Relaxed structures: Im-3m Mo(110) on C2/m BaBiO3(111)

8 cells of Mo(110) on 1 of BaBiO3(111), with [001] along [1-10]; the film is strained by −2.0% and −2.7% in the plane and +1.7% along its normal. The learned potential PET-MAD placed the film on the substrate, for up to three pairs of terminations. DFT then relaxed up to 6 Å on each side of the interface, with the rest of the substrate held and the rest of the film rigid, and the same atoms of each slab alone.

The interface (Ba16Bi16Mo48O48), relaxed in r2SCAN+rVV10:
128
Lattice="6.1297 0 0 0.0374 8.7178 0 0 0 50.4" pbc="T T F"
O 1.384 8.537 6.723
O 5.198 4.206 6.778
Bi 3.339 4.167 7.611
Ba 0.077 1.999 7.681
O 3.271 1.897 7.811
Ba 0.174 6.297 7.77
Bi 3.009 8.537 7.917
O 3.076 6.429 7.973
O 4.96 8.492 8.708
O 1.153 3.945 9.178
O 4.202 4.19 9.6
O 1.972 8.65 9.697
O 0.086 6.284 10.606
Ba 2.96 2.105 10.832
Bi 6.025 4.185 10.794
Ba 2.962 6.267 10.825
Bi 6.055 8.528 10.82
O 5.798 2.1 11.039
O 1.617 4.171 12.042
O 4.225 8.228 12.183
O 4.783 4.508 12.508
O 1.262 8.565 12.649
O 3.197 1.941 13.627
Ba 6.014 1.996 13.858
Bi 2.973 4.204 13.884
Ba 6.062 6.412 13.91
Bi 2.992 8.563 13.884
O 2.749 6.466 14.142
O 4.723 8.56 15.119
O 1.164 3.9 15.261
O 1.721 0.18 15.585
O 4.33 4.237 15.727
O 0.173 6.331 16.704
Ba 2.99 6.386 16.936
Ba 3.001 2.084 16.988
Bi 6.06 4.235 16.962
Bi 6.079 8.594 16.962
O 5.818 2.139 17.219
O 1.661 4.233 18.197
O 4.269 8.29 18.338
O 4.827 4.57 18.663
O 1.306 8.627 18.804
O 3.241 2.003 19.782
Ba 6.058 2.058 20.013
Bi 3.017 4.266 20.039
Bi 3.036 8.625 20.039
Ba 6.106 6.474 20.065
O 2.793 6.528 20.296
O 4.767 8.622 21.274
O 1.208 3.962 21.415
O 1.765 0.242 21.74
O 4.374 4.299 21.881
O 0.217 6.393 22.859
Ba 3.045 2.146 23.143
Bi 6.104 4.297 23.116
Ba 3.034 6.447 23.09
Bi 6.123 8.656 23.116
O 5.862 2.201 23.374
O 1.705 4.295 24.351
O 4.314 8.351 24.493
O 4.871 4.632 24.818
O 1.35 8.689 24.959
O 3.412 2.122 25.91
Ba 6.096 2.101 26.127
Ba 0.059 6.55 26.117
Bi 3.066 4.289 26.166
Bi 3.086 8.679 26.19
O 2.712 6.465 26.469
O 1.343 3.751 27.798
O 4.796 0.163 28.129
O 4.458 4.297 28.201
O 1.619 0.209 28.387
O 0.332 6.413 28.816
Ba 3.137 6.618 29.01
Ba 3.172 2.106 29.112
Bi 0.06 4.378 29.384
Bi 0.095 8.431 29.623
O 5.135 2.19 31.214
O 2.16 5.203 31.21
O 3.546 8.634 31.175
Mo 5.16 7.874 32.439
Mo 0.529 1.511 32.471
Mo 3.603 1.54 32.495
Mo 3.674 5.756 32.505
Mo 0.595 5.872 32.477
Mo 2.066 8.135 32.504
Mo 2.082 3.566 32.562
Mo 5.155 3.759 32.581
Mo 5.134 1.486 34.723
Mo 0.552 3.672 34.736
Mo 3.611 3.689 34.744
Mo 2.09 5.873 34.733
Mo 0.537 8.034 34.744
Mo 3.609 8.045 34.7
Mo 2.067 1.469 34.787
Mo 5.166 5.881 34.791
Mo 0.54 1.505 37.017
Mo 3.6 1.496 37.004
Mo 2.078 3.688 37.026
Mo 5.143 3.671 37.026
Mo 0.553 5.857 37.012
Mo 3.625 5.866 37.014
Mo 2.097 8.025 37.023
Mo 5.168 8.055 37.013
Mo 2.067 1.5 39.275
Mo 5.132 1.5 39.275
Mo 0.544 3.679 39.275
Mo 3.609 3.679 39.275
Mo 2.086 5.859 39.275
Mo 5.151 5.859 39.275
Mo 0.563 8.038 39.275
Mo 3.628 8.038 39.275
Mo 0.538 1.5 41.534
Mo 3.603 1.5 41.534
Mo 2.079 3.679 41.534
Mo 5.144 3.679 41.534
Mo 0.556 5.858 41.534
Mo 3.621 5.858 41.534
Mo 2.098 8.038 41.534
Mo 5.163 8.038 41.534
Mo 2.071 1.498 43.725
Mo 5.135 1.498 43.725
Mo 0.548 3.677 43.725
Mo 3.612 3.677 43.725
Mo 2.089 5.856 43.725
Mo 5.154 5.856 43.725
Mo 0.566 8.036 43.725
Mo 3.631 8.036 43.725

The strained slab of Im-3m Mo(110) alone (Mo48), relaxed in r2SCAN+rVV10:
48
Lattice="6.1297 0 0 0.0374 8.7178 0 0 0 25.6" pbc="T T F"
Mo 0.557 1.467 7.216
Mo 3.622 1.467 7.216
Mo 2.099 3.646 7.216
Mo 5.164 3.646 7.216
Mo 0.576 5.826 7.216
Mo 3.641 5.826 7.216
Mo 2.118 8.005 7.216
Mo 5.183 8.005 7.216
Mo 2.089 1.467 9.398
Mo 5.154 1.467 9.398
Mo 0.566 3.646 9.398
Mo 3.631 3.646 9.398
Mo 2.108 5.826 9.398
Mo 5.173 5.826 9.398
Mo 0.585 8.005 9.398
Mo 3.65 8.005 9.398
Mo 0.557 1.468 11.667
Mo 3.622 1.468 11.667
Mo 2.099 3.647 11.667
Mo 5.164 3.647 11.667
Mo 0.576 5.826 11.667
Mo 3.641 5.826 11.667
Mo 2.118 8.006 11.667
Mo 5.182 8.006 11.667
Mo 2.089 1.468 13.925
Mo 5.154 1.468 13.925
Mo 0.566 3.647 13.925
Mo 3.631 3.647 13.925
Mo 2.108 5.827 13.925
Mo 5.173 5.827 13.925
Mo 0.585 8.006 13.925
Mo 3.65 8.006 13.925
Mo 0.559 1.467 16.183
Mo 3.624 1.467 16.183
Mo 2.101 3.647 16.183
Mo 5.166 3.647 16.183
Mo 0.578 5.826 16.183
Mo 3.643 5.826 16.183
Mo 2.12 8.006 16.183
Mo 5.185 8.006 16.183
Mo 2.092 1.466 18.375
Mo 5.157 1.466 18.375
Mo 0.569 3.645 18.375
Mo 3.634 3.645 18.375
Mo 2.111 5.824 18.375
Mo 5.176 5.824 18.375
Mo 0.588 8.004 18.375
Mo 3.653 8.004 18.375

The interface (Ba16Bi16Mo48O48), relaxed in r2SCAN+rVV10:
128
Lattice="6.1297 0 0 0.0374 8.7178 0 0 0 50.4" pbc="T T F"
O 1.427 4.092 6.549
O 4.74 4.223 6.743
Ba 6.054 2.254 7.666
Bi 3.014 4.151 7.766
Ba 0.032 6.036 7.777
Bi 3.045 8.529 7.829
O 3.19 2.045 8.074
O 2.83 6.242 8.153
O 4.965 8.451 8.616
O 1.217 3.911 9.27
O 4.282 4.214 9.641
O 1.943 8.624 9.608
O 0.09 6.272 10.639
Bi 6.07 8.513 10.788
Ba 2.95 2.059 10.851
Bi 6.023 4.182 10.88
Ba 2.949 6.283 10.854
O 5.821 2.095 11.054
O 1.617 4.171 12.085
O 4.225 8.228 12.226
O 4.783 4.508 12.551
O 1.262 8.565 12.693
O 3.197 1.941 13.67
Ba 6.014 1.996 13.901
Bi 2.973 4.204 13.928
Bi 2.992 8.563 13.928
Ba 6.062 6.412 13.954
O 2.749 6.466 14.185
O 4.723 8.56 15.162
O 1.164 3.9 15.304
O 1.721 0.18 15.629
O 4.33 4.237 15.77
O 0.173 6.331 16.747
Ba 3.001 2.084 17.031
Bi 6.06 4.235 17.005
Ba 2.99 6.386 16.979
Bi 6.079 8.594 17.005
O 5.818 2.139 17.262
O 1.661 4.233 18.24
O 4.269 8.29 18.381
O 4.827 4.57 18.706
O 1.306 8.627 18.847
O 3.241 2.003 19.825
Ba 6.058 2.058 20.056
Bi 3.017 4.266 20.082
Ba 6.106 6.474 20.108
Bi 3.036 8.625 20.082
O 2.793 6.528 20.34
O 4.767 8.622 21.317
O 1.208 3.962 21.459
O 1.765 0.242 21.783
O 4.374 4.299 21.925
O 0.217 6.393 22.902
Ba 3.034 6.447 23.133
Ba 3.045 2.146 23.186
Bi 6.104 4.297 23.16
Bi 6.123 8.656 23.16
O 5.862 2.201 23.417
O 1.705 4.295 24.394
O 4.314 8.351 24.536
O 4.871 4.632 24.861
O 1.35 8.689 25.002
O 3.383 2.124 25.966
Ba 6.116 2.131 26.199
Bi 3.063 4.295 26.187
Ba 0.036 6.567 26.158
Bi 3.059 8.674 26.235
O 2.658 6.458 26.417
O 1.289 3.887 27.866
O 1.209 0.478 28.126
O 4.41 4.318 28.354
O 4.437 8.684 28.489
O 0.253 6.494 28.829
Ba 3.01 6.497 29.004
Ba 3.002 2.133 29.15
Bi 0.031 4.457 29.491
Bi 6.134 8.504 29.623
O 5.417 2.147 30.455
O 2.272 0.817 31.442
O 3.81 7.167 31.448
Mo 5.326 2.253 32.284
Mo 0.753 0.01 32.67
Mo 3.8 0.132 32.669
Mo 0.743 4.496 32.658
Mo 2.277 6.518 32.701
Mo 5.362 6.621 32.692
Mo 2.277 2.35 32.781
Mo 3.808 4.355 32.752
Mo 2.287 0.092 34.877
Mo 5.353 0.139 34.885
Mo 0.741 2.28 34.896
Mo 3.813 2.285 34.917
Mo 5.361 4.439 34.901
Mo 2.295 4.489 34.94
Mo 0.771 6.636 34.943
Mo 3.843 6.665 34.913
Mo 0.741 0.124 37.182
Mo 3.807 0.113 37.182
Mo 2.29 2.292 37.165
Mo 5.355 2.302 37.186
Mo 0.761 4.47 37.19
Mo 3.825 4.483 37.183
Mo 2.3 6.669 37.179
Mo 5.37 6.657 37.17
Mo 2.28 0.115 39.436
Mo 5.345 0.115 39.436
Mo 0.757 2.295 39.436
Mo 3.822 2.295 39.436
Mo 2.299 4.474 39.436
Mo 5.364 4.474 39.436
Mo 0.776 6.654 39.436
Mo 3.84 6.654 39.436
Mo 0.75 0.115 41.695
Mo 3.815 0.115 41.695
Mo 2.292 2.294 41.695
Mo 5.357 2.294 41.695
Mo 0.769 4.474 41.695
Mo 3.834 4.474 41.695
Mo 2.311 6.653 41.695
Mo 5.375 6.653 41.695
Mo 2.283 0.113 43.886
Mo 5.348 0.113 43.886
Mo 0.76 2.292 43.886
Mo 3.825 2.292 43.886
Mo 2.302 4.472 43.886
Mo 5.367 4.472 43.886
Mo 0.779 6.651 43.886
Mo 3.843 6.651 43.886
